Relaxed structures from a DFT study of Co(CH3N(CH3)CH2CHN(CH3)CH3) adsorbed on Co(0001)

They can include metastable forms and reference structures, such as a clean host or a free molecule. Learned potentials proposed many of the starting structures, and made any amorphous part.

A slab (C6Co65H15N2, net moment 105.4 μB), relaxed in rev-vdW-DF2 with the first 32 atoms held:
88
Lattice="9.913 0 0 -4.9565 8.5849 0 0 0 25" pbc="T T F"
Co 0 1.431 6
Co 2.478 1.431 6
Co 4.957 1.431 6
Co 7.435 1.431 6
Co -1.239 3.577 6
Co 1.239 3.577 6
Co 3.717 3.577 6
Co 6.196 3.577 6
Co -2.478 5.723 6
Co 0 5.723 6
Co 2.478 5.723 6
Co 4.957 5.723 6
Co -3.717 7.87 6
Co -1.239 7.87 6
Co 1.239 7.87 6
Co 3.717 7.87 6
Co 1.239 0.715 8.001
Co 3.717 0.715 8.001
Co 6.196 0.715 8.001
Co 8.674 0.715 8.001
Co 0 2.862 8.001
Co 2.478 2.862 8.001
Co 4.957 2.862 8.001
Co 7.435 2.862 8.001
Co -1.239 5.008 8.001
Co 1.239 5.008 8.001
Co 3.717 5.008 8.001
Co 6.196 5.008 8.001
Co -2.478 7.154 8.001
Co 0 7.154 8.001
Co 2.478 7.154 8.001
Co 4.957 7.154 8.001
Co -0.013 1.418 10.046
Co 2.48 1.446 10.025
Co 4.975 1.43 10.043
Co -1.221 3.569 10.032
Co 3.715 3.573 10.04
Co 6.221 3.576 9.995
Co -2.47 5.716 10.034
Co 0.016 5.709 10.035
Co 2.488 5.737 10.046
Co 4.962 5.716 10.027
Co -1.229 7.844 9.983
Co -3.708 7.868 10.023
Co 7.43 1.409 10.092
Co 1.263 3.571 10.051
Co 1.238 7.892 10.067
Co 3.718 7.884 10.058
Co 3.664 0.628 11.919
Co 4.973 7.137 11.948
Co 1.252 0.716 11.965
Co 0.04 2.873 11.966
Co 5.003 2.938 11.955
Co 7.436 2.894 11.95
Co -1.231 5.002 11.976
Co 1.253 4.989 11.989
Co 3.718 5.01 11.984
Co 6.203 5.021 11.974
Co -2.491 7.132 11.966
Co -0.039 7.122 11.955
Co 2.443 7.163 11.994
Co 8.7 0.741 12.083
Co 2.535 2.834 12.083
Co 6.18 0.695 12.198
Co 4.328 1.726 13.677
H 2.381 7.422 13.811
C 2.059 8.515 13.907
N 8.34 0.594 14.161
H 7.504 2.53 14.347
H 4.416 7.345 14.436
H -0.665 2.409 14.716
C 8.277 1.904 14.824
H 0.362 0.225 14.91
H 0.59 7.379 14.888
C 4.328 8.331 14.918
H -1.519 7.834 15.07
C 1.09 8.337 15.098
N 4.927 0.732 15.353
C -1.211 8.557 15.838
H 8.054 1.787 15.903
H 2.914 0.67 16.018
H 6.049 2.423 15.984
H 3.992 8.201 15.967
H 1.643 8.216 16.054
C 5.27 1.757 16.362
H 4.376 2.358 16.577
H -0.973 8.028 16.781
H 5.614 1.283 17.303

A slab (C6Co65H15N2, net moment 105.3 μB), relaxed in rev-vdW-DF2 with the first 32 atoms held:
88
Lattice="9.913 0 0 -4.9565 8.5849 0 0 0 25" pbc="T T F"
Co 0 1.431 6
Co 2.478 1.431 6
Co 4.957 1.431 6
Co 7.435 1.431 6
Co -1.239 3.577 6
Co 1.239 3.577 6
Co 3.717 3.577 6
Co 6.196 3.577 6
Co -2.478 5.723 6
Co 0 5.723 6
Co 2.478 5.723 6
Co 4.957 5.723 6
Co -3.717 7.87 6
Co -1.239 7.87 6
Co 1.239 7.87 6
Co 3.717 7.87 6
Co 1.239 0.715 8.001
Co 3.717 0.715 8.001
Co 6.196 0.715 8.001
Co 8.674 0.715 8.001
Co 0 2.862 8.001
Co 2.478 2.862 8.001
Co 4.957 2.862 8.001
Co 7.435 2.862 8.001
Co -1.239 5.008 8.001
Co 1.239 5.008 8.001
Co 3.717 5.008 8.001
Co 6.196 5.008 8.001
Co -2.478 7.154 8.001
Co 0 7.154 8.001
Co 2.478 7.154 8.001
Co 4.957 7.154 8.001
Co 4.936 1.423 10.023
Co 7.467 1.437 9.995
Co -1.227 3.575 10.033
Co 3.72 3.581 10.034
Co 6.207 3.575 10.027
Co -2.47 5.718 10.025
Co 0.016 5.701 10.006
Co 4.96 5.721 10.029
Co -3.719 7.88 10.045
Co -1.235 7.885 10.028
Co 1.248 7.864 10.04
Co 3.71 7.869 10.043
Co 0.028 1.417 10.063
Co 2.489 1.403 10.101
Co 1.262 3.567 10.055
Co 2.479 5.731 10.05
Co 6.223 0.82 11.919
Co 4.985 2.898 11.947
Co -2.485 7.131 11.939
Co -0.061 7.094 11.945
Co 8.659 0.717 11.981
Co -0.006 2.876 11.965
Co 2.517 2.859 12
Co 7.452 2.882 11.973
Co -1.243 5 11.976
Co 1.24 5.011 11.995
Co 3.714 5.029 11.979
Co 6.194 5.012 11.972
Co 4.925 7.144 11.959
Co 1.222 0.69 12.105
Co 2.453 7.167 12.066
Co 3.756 0.712 12.171
Co 0.876 8.139 13.653
H 2.745 2.506 13.848
C 3.012 1.403 13.927
N 1.661 0.796 14.182
H -2.567 7.398 14.311
H 0.718 2.67 14.497
H -4.286 7.611 14.743
C -3.285 8.06 14.824
H 4.557 2.449 14.883
H -0.242 1.243 14.972
C 0.768 1.677 14.967
C 4.022 1.51 15.094
H 6.628 1.974 15.24
N 5.116 0.493 15.329
H -0.995 7.346 15.754
C 6.268 1.207 15.938
H -3.017 8.144 15.896
H 1.129 1.777 16.011
H 7.08 0.49 16.127
H 3.497 1.643 16.066
C -0.252 7.986 16.238
H 0.627 7.371 16.477
H 5.975 1.679 16.896
H -0.669 8.393 17.18

A slab (C6Co65H15N2, net moment 105.3 μB), relaxed in rev-vdW-DF2 with the first 32 atoms held:
88
Lattice="9.913 0 0 -4.9565 8.5849 0 0 0 25" pbc="T T F"
Co 0 1.431 6
Co 2.478 1.431 6
Co 4.957 1.431 6
Co 7.435 1.431 6
Co -1.239 3.577 6
Co 1.239 3.577 6
Co 3.717 3.577 6
Co 6.196 3.577 6
Co -2.478 5.723 6
Co 0 5.723 6
Co 2.478 5.723 6
Co 4.957 5.723 6
Co -3.717 7.87 6
Co -1.239 7.87 6
Co 1.239 7.87 6
Co 3.717 7.87 6
Co 1.239 0.715 8.001
Co 3.717 0.715 8.001
Co 6.196 0.715 8.001
Co 8.674 0.715 8.001
Co 0 2.862 8.001
Co 2.478 2.862 8.001
Co 4.957 2.862 8.001
Co 7.435 2.862 8.001
Co -1.239 5.008 8.001
Co 1.239 5.008 8.001
Co 3.717 5.008 8.001
Co 6.196 5.008 8.001
Co -2.478 7.154 8.001
Co 0 7.154 8.001
Co 2.478 7.154 8.001
Co 4.957 7.154 8.001
Co 4.936 1.422 10.024
Co 7.466 1.437 9.995
Co -1.228 3.574 10.033
Co 3.72 3.58 10.034
Co 6.207 3.575 10.027
Co -2.47 5.717 10.025
Co 0.016 5.7 10.006
Co 2.479 5.73 10.05
Co 4.96 5.721 10.029
Co -3.719 7.88 10.045
Co -1.235 7.885 10.028
Co 1.248 7.864 10.04
Co 3.71 7.869 10.043
Co 0.028 1.417 10.063
Co 2.489 1.403 10.101
Co 1.262 3.567 10.055
Co 6.222 0.819 11.921
Co 4.984 2.897 11.948
Co -2.486 7.131 11.939
Co -0.061 7.093 11.944
Co 8.659 0.717 11.981
Co -0.006 2.876 11.965
Co 2.517 2.859 11.999
Co 7.451 2.881 11.973
Co -1.243 4.999 11.976
Co 1.24 5.011 11.995
Co 3.714 5.028 11.979
Co 6.194 5.011 11.972
Co 4.925 7.143 11.958
Co 1.222 0.691 12.105
Co 2.455 7.165 12.064
Co 3.755 0.71 12.173
Co 0.883 8.13 13.65
C 3.014 1.389 13.934
H 2.759 2.494 13.856
N 1.656 0.795 14.183
H -2.598 7.388 14.309
H 0.732 2.679 14.495
H -4.313 7.623 14.744
C -3.306 8.059 14.824
H 4.563 2.416 14.907
H -0.246 1.263 14.966
C 0.77 1.685 14.965
C 4.02 1.479 15.105
N 5.107 0.453 15.335
H 6.624 1.929 15.294
H -1.018 7.305 15.711
H -3.035 8.138 15.895
C 6.253 1.149 15.973
H 1.128 1.781 16.01
H 3.491 1.604 16.076
H 7.06 0.426 16.157
C -0.275 7.928 16.216
H 0.598 7.302 16.448
H 5.95 1.602 16.937
H -0.697 8.317 17.164

A slab (C6Co65H15N2, net moment 105 μB), relaxed in rev-vdW-DF2 with the first 32 atoms held:
88
Lattice="9.913 0 0 -4.9565 8.5849 0 0 0 25" pbc="T T F"
Co 0 1.431 6
Co 2.478 1.431 6
Co 4.957 1.431 6
Co 7.435 1.431 6
Co -1.239 3.577 6
Co 1.239 3.577 6
Co 3.717 3.577 6
Co 6.196 3.577 6
Co -2.478 5.723 6
Co 0 5.723 6
Co 2.478 5.723 6
Co 4.957 5.723 6
Co -3.717 7.87 6
Co -1.239 7.87 6
Co 1.239 7.87 6
Co 3.717 7.87 6
Co 1.239 0.715 8.001
Co 3.717 0.715 8.001
Co 6.196 0.715 8.001
Co 8.674 0.715 8.001
Co 0 2.862 8.001
Co 2.478 2.862 8.001
Co 4.957 2.862 8.001
Co 7.435 2.862 8.001
Co -1.239 5.008 8.001
Co 1.239 5.008 8.001
Co 3.717 5.008 8.001
Co 6.196 5.008 8.001
Co -2.478 7.154 8.001
Co 0 7.154 8.001
Co 2.478 7.154 8.001
Co 4.957 7.154 8.001
Co 2.489 1.427 10.048
Co 4.949 1.43 10.021
Co 7.475 1.417 10.038
Co -1.23 3.573 10.032
Co 1.254 3.567 10.04
Co 3.721 3.578 10.04
Co 6.2 3.568 10.03
Co -2.47 5.718 10.034
Co 0.015 5.704 10.014
Co 2.484 5.729 10.048
Co 4.96 5.716 10.028
Co -3.712 7.864 10.031
Co -1.236 7.875 10.031
Co 1.249 7.865 10.044
Co -0.003 1.414 10.068
Co 3.718 7.886 10.074
Co 6.191 0.794 11.942
Co 1.272 0.707 11.972
Co 3.745 0.698 12.031
Co 0.015 2.869 11.97
Co 2.491 2.852 11.991
Co 4.951 2.872 11.978
Co 7.437 2.881 11.955
Co -1.242 4.995 11.975
Co 1.24 4.991 11.989
Co 3.721 5.004 11.977
Co 6.2 5.003 11.981
Co -2.475 7.148 11.982
Co -0.056 7.089 11.959
Co 2.468 7.144 12.035
Co 4.977 7.128 11.951
Co 8.7 0.713 12.161
Co 1.004 8.061 13.689
N 8.591 0.547 14.418
H 3.327 7.072 14.401
H 7.063 2.006 14.519
H -1.187 2.637 14.628
H -4.529 7.956 14.633
C 2.736 7.971 14.636
H 0.676 1.132 14.782
C 8.062 1.818 14.943
C 0 0.3 15.036
H 0.341 5.786 15.434
H -1.193 6.676 15.536
N 0.532 7.878 15.644
H 3.766 0.484 15.823
C -0.171 6.618 15.935
H 5.298 1.374 15.963
C 2.007 7.823 15.979
H -0.091 0.222 16.139
H 8.008 1.817 16.05
C 4.785 0.442 16.231
H 2.22 6.848 16.445
H 7.2 0.019 16.719
H -0.205 6.433 17.027
H 4.738 0.353 17.335

A slab (C6Co65H15N2, net moment 104.8 μB), relaxed in rev-vdW-DF2 with the first 32 atoms held:
88
Lattice="9.913 0 0 -4.9565 8.5849 0 0 0 25" pbc="T T F"
Co 0 1.431 6
Co 2.478 1.431 6
Co 4.957 1.431 6
Co 7.435 1.431 6
Co -1.239 3.577 6
Co 1.239 3.577 6
Co 3.717 3.577 6
Co 6.196 3.577 6
Co -2.478 5.723 6
Co 0 5.723 6
Co 2.478 5.723 6
Co 4.957 5.723 6
Co -3.717 7.87 6
Co -1.239 7.87 6
Co 1.239 7.87 6
Co 3.717 7.87 6
Co 1.239 0.715 8.001
Co 3.717 0.715 8.001
Co 6.196 0.715 8.001
Co 8.674 0.715 8.001
Co 0 2.862 8.001
Co 2.478 2.862 8.001
Co 4.957 2.862 8.001
Co 7.435 2.862 8.001
Co -1.239 5.008 8.001
Co 1.239 5.008 8.001
Co 3.717 5.008 8.001
Co 6.196 5.008 8.001
Co -2.478 7.154 8.001
Co 0 7.154 8.001
Co 2.478 7.154 8.001
Co 4.957 7.154 8.001
Co 2.488 1.427 10.047
Co 4.948 1.43 10.02
Co 7.474 1.415 10.041
Co -1.231 3.572 10.031
Co 1.252 3.566 10.04
Co 3.721 3.577 10.041
Co 6.2 3.567 10.032
Co -2.471 5.718 10.034
Co 0.015 5.705 10.013
Co 2.484 5.724 10.037
Co 4.959 5.716 10.03
Co -3.712 7.863 10.031
Co -1.236 7.874 10.031
Co 1.246 7.866 10.046
Co -0.005 1.413 10.072
Co 3.72 7.888 10.066
Co 1.272 0.705 11.972
Co 3.747 0.698 12.025
Co 6.19 0.803 11.951
Co 0.014 2.87 11.969
Co 2.491 2.851 11.99
Co 4.952 2.876 11.98
Co 7.438 2.88 11.957
Co -1.242 4.997 11.973
Co 1.241 4.996 11.984
Co 3.718 5.007 11.98
Co 6.199 5.004 11.982
Co -2.476 7.147 11.979
Co -0.056 7.09 11.967
Co 2.482 7.14 12.008
Co 4.974 7.128 11.955
Co 8.697 0.705 12.177
Co 1.09 8.036 13.677
N 8.671 0.591 14.472
H 7.296 2.2 14.592
H -0.897 2.663 14.568
H 5.358 7.849 14.641
H 0.819 0.997 14.707
H 3.244 7.158 14.728
C 2.725 8.126 14.778
C 0.083 0.242 15.029
C 8.297 1.929 14.961
H -0.389 5.769 15.346
H 1.386 5.707 15.375
N 0.549 7.64 15.586
H -1.535 7.863 15.657
C 0.507 6.188 15.825
H 4.341 0.788 15.867
C 1.847 8.248 16.03
H 0.046 0.211 16.137
H 8.317 1.976 16.07
C -0.644 8.305 16.124
H 6.603 0.711 16.285
H 0.489 5.978 16.913
H 2.223 7.743 16.946
H -0.703 8.188 17.224

A slab (C6Co65H15N2, net moment 105.2 μB), relaxed in rev-vdW-DF2 with the first 32 atoms held:
88
Lattice="9.913 0 0 -4.9565 8.5849 0 0 0 25" pbc="T T F"
Co 0 1.431 6
Co 2.478 1.431 6
Co 4.957 1.431 6
Co 7.435 1.431 6
Co -1.239 3.577 6
Co 1.239 3.577 6
Co 3.717 3.577 6
Co 6.196 3.577 6
Co -2.478 5.723 6
Co 0 5.723 6
Co 2.478 5.723 6
Co 4.957 5.723 6
Co -3.717 7.87 6
Co -1.239 7.87 6
Co 1.239 7.87 6
Co 3.717 7.87 6
Co 1.239 0.715 8.001
Co 3.717 0.715 8.001
Co 6.196 0.715 8.001
Co 8.674 0.715 8.001
Co 0 2.862 8.001
Co 2.478 2.862 8.001
Co 4.957 2.862 8.001
Co 7.435 2.862 8.001
Co -1.239 5.008 8.001
Co 1.239 5.008 8.001
Co 3.717 5.008 8.001
Co 6.196 5.008 8.001
Co -2.478 7.154 8.001
Co 0 7.154 8.001
Co 2.478 7.154 8.001
Co 4.957 7.154 8.001
Co 0.003 1.435 10.033
Co 7.435 1.428 10.036
Co -1.232 3.578 10.038
Co 1.246 3.558 10.014
Co 3.716 3.572 10.028
Co 6.2 3.575 10.03
Co -2.473 5.716 10.029
Co 0 5.744 10.03
Co 2.486 5.711 10.032
Co 4.961 5.726 10.031
Co -3.707 7.87 10.033
Co 1.221 7.854 10.041
Co 3.74 7.871 10.002
Co 2.501 1.419 10.061
Co 4.947 1.421 10.055
Co -1.213 7.872 10.097
Co 2.522 7.209 11.93
Co 1.212 0.721 11.958
Co 6.217 0.719 11.968
Co 8.685 0.725 11.971
Co -0.011 2.861 11.984
Co 2.466 2.886 11.983
Co 4.966 2.879 11.953
Co 7.439 2.869 11.98
Co -1.243 5.019 11.978
Co 1.177 4.961 11.959
Co 3.752 4.984 12.013
Co 6.196 5.001 11.977
Co -2.491 7.123 11.957
Co 4.954 7.148 11.984
Co 3.689 0.723 12.097
Co 0.036 7.181 12.191
Co 2.34 5.817 13.64
H 5.929 0.263 14.036
C 0.115 8.137 13.998
N 3.874 0.438 14.171
H -2.424 7.375 14.272
H 5.016 2.189 14.513
H 1.813 0.39 14.619
C -2.252 8.347 14.767
H 3.288 2.314 14.938
C 4.167 1.652 14.962
H 2.691 8.479 15.032
H -0.373 6.3 15.071
C 0.288 7.172 15.188
N 1.669 6.645 15.379
C 2.598 7.713 15.812
H -2.109 8.176 15.852
H 4.404 1.39 16.013
H 3.593 7.278 15.974
H 0.972 4.769 16.063
H 0.012 7.684 16.139
C 1.631 5.579 16.404
H 2.644 5.179 16.553
H 2.24 8.174 16.754
H 1.255 5.976 17.367
